Relaxed structures: Pnma Ni2Si(001) on Ama2 Sr2GeSe4(010)

4 cells of Ni2Si(001) on 1 of Sr2GeSe4(010), with [010] along [001]; the film is strained by +4.8% and +0.6% in the plane and −1.6% along its normal. The learned potential PET-MAD placed the film on the substrate, for up to three pairs of terminations. DFT then relaxed up to 6 Å on each side of the interface, with the rest of the substrate held and the rest of the film rigid, and the same atoms of each slab alone.

The interface (8 Ge, 64 Ni, 32 Se, 32 Si and 16 Sr atoms), relaxed in r2SCAN+rVV10:
152
Lattice="7.4389 0 0 0 10.2944 0 0 0 48" pbc="T T F"
Sr 0.286 0.104 6.92
Se 5.981 2.559 7.037
Se 1.189 7.544 6.995
Sr 3.903 7.481 8.437
Se 2.924 4.494 8.535
Se 2.708 0.74 8.582
Ge 4.27 2.562 8.631
Ge 0.185 7.567 9.153
Se 6.202 9.454 9.255
Se 6.27 5.707 9.404
Sr 0.462 3.074 9.568
Se 5.234 2.413 10.8
Se 1.916 7.646 10.801
Sr 3.89 5.057 11.609
Sr 3.647 10.262 11.568
Se 1.979 2.574 12.304
Se 5.119 7.721 12.366
Sr 0.406 7.721 13.584
Se 6.375 0.625 13.868
Se 6.375 4.522 13.868
Ge 0.275 2.574 13.952
Se 2.655 5.773 14.547
Ge 3.994 7.721 14.463
Se 2.655 9.669 14.547
Sr 4.126 2.574 14.831
Se 1.399 2.574 16.049
Se 5.699 7.721 16.111
Sr 0.002 0 16.847
Sr 0.002 5.147 16.847
Se 5.699 2.574 17.584
Se 1.399 7.721 17.646
Sr 4.126 7.721 18.863
Se 2.655 0.625 19.148
Se 2.655 4.522 19.148
Ge 3.994 2.574 19.231
Ge 0.275 7.721 19.743
Se 6.375 5.773 19.827
Se 6.375 9.669 19.827
Sr 0.406 2.574 20.111
Se 5.119 2.574 21.328
Se 1.979 7.721 21.391
Sr 3.825 0.003 22.114
Sr 3.583 4.995 22.161
Se 1.732 2.29 23.058
Se 4.988 7.595 23.069
Sr 0.322 8.349 23.945
Se 5.771 4.113 24.419
Se 5.939 0.399 24.557
Ge 7.304 2.313 24.609
Se 2.191 5.884 24.704
Ge 3.743 7.614 25.1
Se 2.51 9.518 25.778
Sr 3.849 2.145 26.073
Sr 0.052 5.26 26.561
Se 5.15 6.972 26.907
Se 0.813 2.283 27.016
Ni 2.525 8.639 28.063
Ni 6.234 8.552 28.206
Ni 6.662 3.31 28.67
Ni 2.265 3.369 28.694
Si 4.384 9.705 28.845
Si 4.471 4.023 28.852
Si 0.677 9.513 28.91
Ni 4.379 7.259 29.119
Ni 0.687 7.141 29.223
Ni 0.699 1.451 29.336
Ni 4.38 1.693 29.317
Si 0.751 4.934 29.406
Ni 6.047 5.349 29.984
Ni 2.86 5.41 29.974
Ni 6.237 10.23 30.04
Ni 2.555 10.234 30.069
Si 2.544 7.692 30.33
Si 6.244 7.618 30.389
Si 6.249 2.143 30.541
Si 2.531 2.154 30.547
Ni 0.652 3.529 31.11
Ni 4.393 3.642 31.139
Ni 4.402 8.849 31.134
Ni 0.674 8.841 31.179
Ni 0.682 6.193 31.602
Ni 4.438 6.305 31.696
Ni 0.683 1.065 31.82
Ni 4.378 1.089 31.793
Si 2.561 4.962 32.236
Si 6.25 4.934 32.254
Si 2.536 9.997 32.338
Si 6.252 10.029 32.32
Ni 2.531 7.709 32.636
Ni 2.539 2.692 32.707
Ni 6.246 2.664 32.712
Ni 6.269 7.748 32.667
Ni 0.685 4.38 33.492
Ni 4.396 4.383 33.525
Ni 4.396 9.485 33.55
Ni 0.67 9.476 33.564
Si 0.676 2.068 33.874
Si 4.395 2.068 33.874
Si 0.676 7.215 33.874
Si 4.395 7.215 33.874
Ni 2.536 0.752 34.474
Ni 6.255 0.752 34.474
Ni 2.536 5.899 34.474
Ni 6.255 5.899 34.474
Ni 2.535 3.323 35.149
Ni 6.254 3.323 35.149
Ni 2.535 8.47 35.149
Ni 6.254 8.47 35.149
Si 0.676 4.638 35.749
Si 4.395 4.638 35.749
Si 0.676 9.785 35.749
Si 4.395 9.785 35.749
Ni 0.676 1.794 36.113
Ni 4.395 1.794 36.113
Ni 0.676 6.941 36.113
Ni 4.395 6.941 36.113
Ni 2.535 0.102 36.929
Ni 6.254 0.102 36.929
Ni 2.535 5.249 36.929
Ni 6.254 5.249 36.929
Si 2.536 2.371 37.337
Si 6.255 2.371 37.337
Si 2.536 7.518 37.337
Si 6.255 7.518 37.337
Ni 0.675 3.717 37.901
Ni 4.394 3.717 37.901
Ni 0.675 8.864 37.901
Ni 4.394 8.864 37.901
Ni 0.676 1.152 38.542
Ni 4.396 1.152 38.542
Ni 0.676 6.299 38.542
Ni 4.396 6.299 38.542
Si 2.536 4.901 39.132
Si 6.256 4.901 39.132
Si 2.536 10.049 39.132
Si 6.256 10.049 39.132
Ni 2.535 2.714 39.593
Ni 6.254 2.714 39.593
Ni 2.535 7.861 39.593
Ni 6.254 7.861 39.593
Ni 0.676 4.34 40.371
Ni 4.395 4.34 40.371
Ni 0.676 9.488 40.371
Ni 4.395 9.488 40.371
Si 0.674 2.012 40.76
Si 4.394 2.012 40.76
Si 0.674 7.159 40.76
Si 4.394 7.159 40.76
Ni 2.534 0.77 41.086
Ni 6.253 0.77 41.086
Ni 2.534 5.917 41.086
Ni 6.253 5.917 41.086

The strained slab of Pnma Ni2Si(001) alone (64 Ni and 32 Si atoms), relaxed in r2SCAN+rVV10:
96
Lattice="7.4389 0 0 0 10.2944 0 0 0 25.6" pbc="T T F"
Ni 2.407 3.279 6.53
Ni 6.406 3.279 6.53
Ni 2.685 8.424 6.515
Ni 6.128 8.424 6.515
Si 4.406 4.36 6.838
Si 0.687 4.697 6.841
Si 0.687 9.5 6.838
Si 4.407 9.835 6.839
Ni 0.687 1.577 7.258
Ni 4.407 1.802 7.252
Ni 4.406 6.733 7.256
Ni 0.687 6.956 7.251
Ni 2.529 0.063 8.029
Ni 6.284 0.063 8.029
Ni 2.566 5.22 8.031
Ni 6.247 5.22 8.031
Si 2.53 2.264 8.474
Si 6.284 2.264 8.474
Si 2.564 7.422 8.469
Si 6.249 7.423 8.469
Ni 0.687 3.664 9.014
Ni 4.407 8.812 9.02
Ni 4.407 3.672 9.089
Ni 0.687 8.82 9.093
Ni 0.687 1.083 9.739
Ni 4.407 1.079 9.711
Ni 0.688 6.227 9.709
Ni 4.406 6.231 9.737
Si 2.545 4.877 10.273
Si 6.269 4.878 10.273
Si 2.549 10.024 10.274
Si 6.264 10.023 10.274
Ni 2.546 2.613 10.674
Ni 6.268 2.613 10.674
Ni 2.549 7.758 10.673
Ni 6.266 7.758 10.674
Ni 0.688 4.319 11.502
Ni 4.407 4.319 11.519
Ni 0.688 9.465 11.52
Ni 4.407 9.466 11.504
Si 0.688 2.027 11.86
Si 4.407 2.027 11.86
Si 0.688 7.175 11.86
Si 4.407 7.175 11.86
Ni 2.548 0.711 12.46
Ni 6.267 0.711 12.46
Ni 2.548 5.859 12.46
Ni 6.267 5.859 12.46
Ni 2.547 3.283 13.135
Ni 6.266 3.283 13.135
Ni 2.547 8.43 13.135
Ni 6.266 8.43 13.135
Si 0.688 4.598 13.735
Si 4.407 4.598 13.735
Si 0.688 9.745 13.735
Si 4.407 9.745 13.735
Ni 0.688 1.754 14.099
Ni 4.407 1.754 14.099
Ni 0.688 6.901 14.099
Ni 4.407 6.901 14.099
Ni 2.547 0.062 14.915
Ni 6.266 0.062 14.915
Ni 2.547 5.209 14.915
Ni 6.266 5.209 14.915
Si 2.548 2.33 15.323
Si 6.267 2.33 15.323
Si 2.548 7.478 15.323
Si 6.267 7.478 15.323
Ni 0.687 3.677 15.887
Ni 4.406 3.677 15.887
Ni 0.687 8.824 15.887
Ni 4.406 8.824 15.887
Ni 0.688 1.111 16.528
Ni 4.408 1.111 16.528
Ni 0.688 6.258 16.528
Ni 4.408 6.258 16.528
Si 2.548 4.861 17.118
Si 6.268 4.861 17.118
Si 2.548 10.008 17.118
Si 6.268 10.008 17.118
Ni 2.547 2.674 17.579
Ni 6.266 2.674 17.579
Ni 2.547 7.821 17.579
Ni 6.266 7.821 17.579
Ni 0.688 4.3 18.357
Ni 4.407 4.3 18.357
Ni 0.688 9.447 18.357
Ni 4.407 9.447 18.357
Si 0.686 1.971 18.746
Si 4.406 1.971 18.746
Si 0.686 7.118 18.746
Si 4.406 7.118 18.746
Ni 2.546 0.73 19.072
Ni 6.265 0.73 19.072
Ni 2.546 5.877 19.072
Ni 6.265 5.877 19.072

The interface (8 Ge, 64 Ni, 32 Se, 32 Si and 16 Sr atoms), relaxed in r2SCAN+rVV10:
152
Lattice="7.4389 0 0 0 10.2944 0 0 0 48" pbc="T T F"
Sr 0.286 0.104 7.084
Se 5.981 2.559 7.2
Se 1.189 7.544 7.158
Sr 3.903 7.481 8.6
Se 2.708 0.74 8.746
Se 2.924 4.494 8.698
Ge 4.27 2.562 8.794
Ge 0.185 7.567 9.316
Se 6.202 9.454 9.418
Se 6.27 5.707 9.567
Sr 0.462 3.074 9.731
Se 5.234 2.413 10.963
Se 1.916 7.646 10.964
Sr 3.647 10.262 11.731
Sr 3.89 5.057 11.772
Se 1.979 2.574 12.467
Se 5.119 7.721 12.529
Sr 0.406 7.721 13.747
Se 6.375 0.625 14.031
Se 6.375 4.522 14.031
Ge 0.275 2.574 14.115
Ge 3.994 7.721 14.627
Se 2.655 5.773 14.71
Se 2.655 9.669 14.71
Sr 4.126 2.574 14.995
Se 1.399 2.574 16.212
Se 5.699 7.721 16.274
Sr 0.002 0 17.011
Sr 0.002 5.147 17.011
Se 5.699 2.574 17.747
Se 1.399 7.721 17.809
Sr 4.126 7.721 19.026
Se 2.655 0.625 19.311
Se 2.655 4.522 19.311
Ge 3.994 2.574 19.394
Ge 0.275 7.721 19.906
Se 6.375 5.773 19.99
Se 6.375 9.669 19.99
Sr 0.406 2.574 20.274
Se 5.119 2.574 21.491
Se 1.979 7.721 21.554
Sr 3.845 10.271 22.208
Sr 3.678 5.077 22.332
Se 2.037 2.458 23.125
Se 5.178 7.626 23.098
Se 6.228 0.445 24.182
Se 6.142 4.293 24.277
Sr 0.547 8.196 24.279
Ge 0.106 2.338 24.566
Ge 4.337 7.805 25.321
Se 2.863 5.906 25.597
Se 2.894 9.728 25.695
Sr 4.101 2.386 25.791
Sr 0.361 4.727 26.643
Se 6.368 7.476 26.888
Se 0.5 1.306 27.106
Ni 2.411 0.319 28.092
Ni 2.767 6.046 28.102
Ni 5.958 1.034 28.253
Ni 5.542 5.808 28.305
Si 2.315 8.414 28.535
Si 5.762 3.592 28.635
Si 5.995 9.099 28.605
Si 2.428 3.869 28.753
Ni 0.485 2.495 29.103
Ni 4.013 2.278 29.219
Ni 0.371 7.416 29.163
Ni 4.259 7.565 29.331
Ni 0.456 9.951 29.702
Ni 4.175 9.999 29.727
Ni 0.46 4.884 29.936
Ni 4.136 4.843 30.058
Si 2.293 0.971 30.286
Si 2.297 6.311 30.312
Si 6.021 0.969 30.444
Si 6.032 6.259 30.436
Ni 6.028 3.232 30.843
Ni 2.298 8.591 30.818
Ni 6.048 8.557 30.802
Ni 2.292 3.208 30.871
Ni 4.144 1.513 31.613
Ni 0.458 1.56 31.567
Ni 0.466 6.855 31.628
Ni 4.151 6.876 31.668
Si 0.444 3.855 32.012
Si 0.448 9.139 31.984
Si 4.167 9.15 31.967
Si 4.165 3.775 32.06
Ni 2.323 5.247 32.493
Ni 6.018 5.246 32.539
Ni 2.288 0.126 32.602
Ni 6.035 0.11 32.623
Ni 2.298 2.667 33.311
Ni 6.031 2.666 33.291
Ni 2.3 7.832 33.279
Ni 6.028 7.827 33.267
Si 0.445 1.376 33.858
Si 4.164 1.376 33.858
Si 0.445 6.523 33.858
Si 4.164 6.523 33.858
Ni 0.445 4.219 34.224
Ni 4.164 4.219 34.224
Ni 0.445 9.367 34.224
Ni 4.164 9.367 34.224
Ni 2.304 0.741 35.06
Ni 6.023 0.741 35.06
Ni 2.304 5.888 35.06
Ni 6.023 5.888 35.06
Si 2.304 3.587 35.425
Si 6.023 3.587 35.425
Si 2.304 8.734 35.425
Si 6.023 8.734 35.425
Ni 0.444 2.27 36.025
Ni 4.164 2.27 36.025
Ni 0.444 7.418 36.025
Ni 4.164 7.418 36.025
Ni 0.444 4.842 36.671
Ni 4.164 4.842 36.671
Ni 0.444 9.989 36.671
Ni 4.164 9.989 36.671
Si 2.305 0.991 37.32
Si 6.025 0.991 37.32
Si 2.305 6.138 37.32
Si 6.025 6.138 37.32
Ni 2.305 3.313 37.645
Ni 6.025 3.313 37.645
Ni 2.305 8.46 37.645
Ni 6.025 8.46 37.645
Ni 0.444 1.607 38.463
Ni 4.164 1.607 38.463
Ni 0.444 6.754 38.463
Ni 4.164 6.754 38.463
Si 0.446 3.935 38.813
Si 4.166 3.935 38.813
Si 0.446 9.082 38.813
Si 4.166 9.082 38.813
Ni 2.304 0.127 39.59
Ni 6.023 0.127 39.59
Ni 2.304 5.274 39.59
Ni 6.023 5.274 39.59
Ni 2.304 2.63 40.047
Ni 6.023 2.63 40.047
Ni 2.304 7.777 40.047
Ni 6.023 7.777 40.047
Si 0.445 1.339 40.717
Si 4.165 1.339 40.717
Si 0.445 6.486 40.717
Si 4.165 6.486 40.717
Ni 0.443 4.134 40.941
Ni 4.163 4.134 40.941
Ni 0.443 9.281 40.941
Ni 4.163 9.281 40.941

The strained slab of Pnma Ni2Si(001) alone (64 Ni and 32 Si atoms), relaxed in r2SCAN+rVV10:
96
Lattice="7.4389 0 0 0 10.2944 0 0 0 25.92" pbc="T T F"
Ni 2.317 0.736 6.661
Ni 6.037 0.754 6.661
Ni 2.317 5.899 6.662
Ni 6.037 5.881 6.663
Si 2.317 3.57 6.914
Si 6.036 3.555 6.911
Si 2.317 8.704 6.911
Si 6.037 8.718 6.913
Ni 0.46 2.261 7.529
Ni 4.175 2.261 7.531
Ni 0.456 7.409 7.53
Ni 4.179 7.408 7.529
Ni 0.455 4.765 8.023
Ni 4.18 4.766 8.023
Ni 0.46 9.913 8.021
Ni 4.174 9.913 8.02
Si 2.317 0.997 8.787
Si 6.036 0.987 8.79
Si 2.317 6.138 8.79
Si 6.037 6.147 8.788
Ni 2.317 3.314 9.159
Ni 6.037 3.31 9.157
Ni 2.317 8.46 9.157
Ni 6.037 8.465 9.159
Ni 0.457 1.623 9.949
Ni 4.177 1.622 9.95
Ni 0.458 6.772 9.95
Ni 4.177 6.774 9.95
Si 0.457 3.931 10.3
Si 4.178 3.93 10.3
Si 0.458 9.08 10.3
Si 4.176 9.081 10.3
Ni 2.317 0.082 10.917
Ni 6.037 0.082 10.92
Ni 2.318 5.229 10.918
Ni 6.036 5.229 10.916
Ni 2.317 2.649 11.603
Ni 6.036 2.65 11.603
Ni 2.317 7.797 11.602
Ni 6.036 7.797 11.603
Si 0.457 1.347 12.184
Si 4.177 1.347 12.184
Si 0.457 6.494 12.184
Si 4.177 6.494 12.184
Ni 0.457 4.191 12.55
Ni 4.176 4.191 12.55
Ni 0.457 9.338 12.55
Ni 4.176 9.338 12.55
Ni 2.316 0.713 13.386
Ni 6.036 0.713 13.386
Ni 2.316 5.86 13.386
Ni 6.036 5.86 13.386
Si 2.316 3.558 13.75
Si 6.036 3.558 13.75
Si 2.316 8.705 13.75
Si 6.036 8.705 13.75
Ni 0.457 2.242 14.35
Ni 4.176 2.242 14.35
Ni 0.457 7.389 14.35
Ni 4.176 7.389 14.35
Ni 0.457 4.813 14.996
Ni 4.176 4.813 14.996
Ni 0.457 9.96 14.996
Ni 4.176 9.96 14.996
Si 2.318 0.962 15.646
Si 6.037 0.962 15.646
Si 2.318 6.109 15.646
Si 6.037 6.109 15.646
Ni 2.318 3.284 15.97
Ni 6.037 3.284 15.97
Ni 2.318 8.432 15.97
Ni 6.037 8.432 15.97
Ni 0.457 1.578 16.789
Ni 4.176 1.578 16.789
Ni 0.457 6.725 16.789
Ni 4.176 6.725 16.789
Si 0.459 3.907 17.139
Si 4.178 3.907 17.139
Si 0.459 9.054 17.139
Si 4.178 9.054 17.139
Ni 2.316 0.098 17.916
Ni 6.036 0.098 17.916
Ni 2.316 5.245 17.916
Ni 6.036 5.245 17.916
Ni 2.316 2.601 18.373
Ni 6.036 2.601 18.373
Ni 2.316 7.749 18.373
Ni 6.036 7.749 18.373
Si 0.458 1.31 19.043
Si 4.178 1.31 19.043
Si 0.458 6.457 19.043
Si 4.178 6.457 19.043
Ni 0.456 4.106 19.267
Ni 4.175 4.106 19.267
Ni 0.456 9.253 19.267
Ni 4.175 9.253 19.267

The interface (8 Ge, 64 Ni, 32 Se, 32 Si and 16 Sr atoms), relaxed in r2SCAN+rVV10:
152
Lattice="7.4389 0 0 0 10.2944 0 0 0 48" pbc="T T F"
Sr 0.286 0.104 6.812
Se 5.981 2.559 6.928
Se 1.189 7.544 6.886
Sr 3.903 7.481 8.328
Se 2.924 4.494 8.426
Se 2.708 0.74 8.474
Ge 4.27 2.562 8.523
Ge 0.185 7.567 9.044
Se 6.202 9.454 9.146
Se 6.27 5.707 9.295
Sr 0.462 3.074 9.459
Se 5.234 2.413 10.691
Se 1.916 7.646 10.692
Sr 3.89 5.057 11.5
Sr 3.647 10.262 11.459
Se 1.979 2.574 12.195
Se 5.119 7.721 12.258
Sr 0.406 7.721 13.475
Se 6.375 0.625 13.759
Ge 0.275 2.574 13.843
Se 6.375 4.522 13.759
Se 2.655 5.773 14.438
Ge 3.994 7.721 14.355
Se 2.655 9.669 14.438
Sr 4.126 2.574 14.723
Se 1.399 2.574 15.94
Se 5.699 7.721 16.002
Sr 0.002 0 16.738
Sr 0.002 5.147 16.738
Se 5.699 2.574 17.475
Se 1.399 7.721 17.537
Sr 4.126 7.721 18.755
Se 2.655 0.625 19.039
Se 2.655 4.522 19.039
Ge 3.994 2.574 19.122
Ge 0.275 7.721 19.634
Se 6.375 5.773 19.718
Se 6.375 9.669 19.718
Sr 0.406 2.574 20.002
Se 5.119 2.574 21.22
Se 1.979 7.721 21.282
Sr 3.83 10.281 22.025
Sr 3.589 5.05 22.057
Se 1.901 2.484 22.832
Se 5.075 7.576 22.939
Sr 0.395 8.21 23.88
Se 5.999 4.191 24.189
Se 6.249 0.47 24.336
Ge 0.108 2.406 24.383
Se 2.368 5.92 24.861
Ge 3.826 7.766 24.943
Se 2.681 9.798 24.982
Sr 4.142 2.176 25.817
Sr 7.339 5.328 26.524
Se 1.226 2.427 26.76
Se 5.408 7.608 26.797
Si 5.257 3.732 28.498
Si 1.5 8.852 28.485
Si 5.231 9.302 28.501
Si 1.578 4.005 28.653
Ni 1.494 1.027 28.786
Ni 5.214 1.231 28.846
Ni 5.241 6.15 28.778
Ni 1.548 6.316 28.918
Ni 3.441 4.607 29.645
Ni 7.119 9.729 29.594
Ni 3.333 9.764 29.578
Ni 7.09 4.643 29.651
Si 3.337 1.782 29.914
Si 3.436 6.927 29.932
Si 7.066 6.963 29.888
Si 7.11 1.725 29.957
Ni 5.235 8.206 30.519
Ni 1.499 2.988 30.611
Ni 5.251 3.001 30.649
Ni 1.536 8.148 30.656
Ni 1.523 0.417 31.248
Ni 5.243 0.427 31.297
Ni 1.539 5.553 31.316
Ni 5.252 5.587 31.251
Si 3.391 9.39 31.83
Si 7.1 9.388 31.842
Si 3.392 4.234 31.868
Si 7.105 4.237 31.872
Ni 3.377 1.938 32.184
Ni 7.108 1.943 32.208
Ni 3.399 7.097 32.194
Ni 7.102 7.09 32.171
Ni 5.247 8.798 33.048
Ni 1.53 3.645 33.067
Ni 5.246 3.678 33.068
Ni 1.529 8.84 33.061
Si 1.529 1.373 33.407
Si 5.242 1.406 33.417
Si 5.253 6.532 33.408
Si 1.528 6.572 33.417
Ni 3.389 0.059 34.007
Ni 7.108 0.059 34.007
Ni 3.389 5.206 34.007
Ni 7.108 5.206 34.007
Ni 3.389 2.63 34.678
Ni 7.109 2.63 34.678
Ni 3.389 7.777 34.678
Ni 7.109 7.777 34.678
Si 1.528 3.946 35.279
Si 5.248 3.946 35.279
Si 1.528 9.093 35.279
Si 5.248 9.093 35.279
Ni 1.528 1.102 35.646
Ni 5.248 1.102 35.646
Ni 1.528 6.249 35.646
Ni 5.248 6.249 35.646
Ni 3.387 4.56 36.47
Ni 7.107 4.56 36.47
Ni 3.387 9.707 36.47
Ni 7.107 9.707 36.47
Si 3.388 1.69 36.82
Si 7.107 1.69 36.82
Si 3.388 6.837 36.82
Si 7.107 6.837 36.82
Ni 1.526 3.051 37.435
Ni 5.246 3.051 37.435
Ni 1.526 8.198 37.435
Ni 5.246 8.198 37.435
Ni 1.526 0.475 38.13
Ni 5.245 0.475 38.13
Ni 1.526 5.622 38.13
Ni 5.245 5.622 38.13
Si 3.388 4.253 38.694
Si 7.107 4.253 38.694
Si 3.388 9.4 38.694
Si 7.107 9.4 38.694
Ni 3.386 2.007 38.994
Ni 7.106 2.007 38.994
Ni 3.386 7.154 38.994
Ni 7.106 7.154 38.994
Ni 1.528 3.729 39.938
Ni 5.248 3.729 39.938
Ni 1.528 8.876 39.938
Ni 5.248 8.876 39.938
Si 1.529 1.451 40.457
Si 5.249 1.451 40.457
Si 1.529 6.598 40.457
Si 5.249 6.598 40.457
Ni 3.389 0.118 40.679
Ni 7.108 0.118 40.679
Ni 3.389 5.265 40.679
Ni 7.108 5.265 40.679
Ni 3.388 2.705 41.216
Ni 7.107 2.705 41.216
Ni 3.388 7.852 41.216
Ni 7.107 7.852 41.216

The strained slab of Pnma Ni2Si(001) alone (64 Ni and 32 Si atoms), relaxed in r2SCAN+rVV10:
96
Lattice="7.4389 0 0 0 10.2944 0 0 0 25.92" pbc="T T F"
Si 1.524 3.685 6.594
Si 5.242 3.685 6.594
Si 1.525 9.333 6.629
Si 5.241 9.333 6.63
Ni 1.523 1.325 6.904
Ni 5.244 1.325 6.904
Ni 1.523 5.971 7.035
Ni 5.243 5.971 7.035
Ni 3.383 4.449 7.728
Ni 7.103 4.448 7.727
Ni 3.383 9.947 7.688
Ni 7.103 9.942 7.685
Si 3.383 1.916 7.996
Si 7.103 1.909 8.002
Si 3.383 6.768 8.03
Si 7.103 6.768 8.029
Ni 1.523 8.13 8.551
Ni 5.243 8.13 8.551
Ni 1.522 3.032 8.809
Ni 5.244 3.032 8.809
Ni 1.521 0.425 9.319
Ni 5.245 0.425 9.319
Ni 1.525 5.558 9.468
Ni 5.241 5.558 9.468
Si 3.383 9.415 9.883
Si 7.103 9.411 9.882
Si 3.383 4.191 9.981
Si 7.103 4.194 9.981
Ni 3.383 1.886 10.28
Ni 7.102 1.889 10.283
Ni 3.383 7.145 10.271
Ni 7.103 7.142 10.271
Ni 1.523 8.841 11.11
Ni 5.243 8.841 11.11
Ni 1.523 3.619 11.195
Ni 5.243 3.619 11.195
Si 1.523 1.346 11.487
Si 5.242 1.345 11.487
Si 1.524 6.591 11.524
Si 5.242 6.591 11.524
Ni 3.383 0.046 12.096
Ni 7.102 0.046 12.096
Ni 3.383 5.193 12.096
Ni 7.102 5.193 12.096
Ni 3.384 2.617 12.767
Ni 7.103 2.617 12.767
Ni 3.384 7.765 12.767
Ni 7.103 7.765 12.767
Si 1.522 3.933 13.368
Si 5.242 3.933 13.368
Si 1.522 9.08 13.368
Si 5.242 9.08 13.368
Ni 1.522 1.089 13.735
Ni 5.242 1.089 13.735
Ni 1.522 6.236 13.735
Ni 5.242 6.236 13.735
Ni 3.382 4.547 14.559
Ni 7.101 4.547 14.559
Ni 3.382 9.694 14.559
Ni 7.101 9.694 14.559
Si 3.382 1.677 14.909
Si 7.101 1.677 14.909
Si 3.382 6.825 14.909
Si 7.101 6.825 14.909
Ni 1.521 3.038 15.524
Ni 5.24 3.038 15.524
Ni 1.521 8.186 15.524
Ni 5.24 8.186 15.524
Ni 1.52 0.462 16.219
Ni 5.24 0.462 16.219
Ni 1.52 5.61 16.219
Ni 5.24 5.61 16.219
Si 3.382 4.24 16.783
Si 7.101 4.24 16.783
Si 3.382 9.387 16.783
Si 7.101 9.387 16.783
Ni 3.38 1.994 17.083
Ni 7.1 1.994 17.083
Ni 3.38 7.141 17.083
Ni 7.1 7.141 17.083
Ni 1.523 3.716 18.028
Ni 5.242 3.716 18.028
Ni 1.523 8.864 18.028
Ni 5.242 8.864 18.028
Si 1.523 1.438 18.546
Si 5.243 1.438 18.546
Si 1.523 6.586 18.546
Si 5.243 6.586 18.546
Ni 3.383 0.105 18.768
Ni 7.103 0.105 18.768
Ni 3.383 5.253 18.768
Ni 7.103 5.253 18.768
Ni 3.382 2.692 19.305
Ni 7.101 2.692 19.305
Ni 3.382 7.839 19.305
Ni 7.101 7.839 19.305
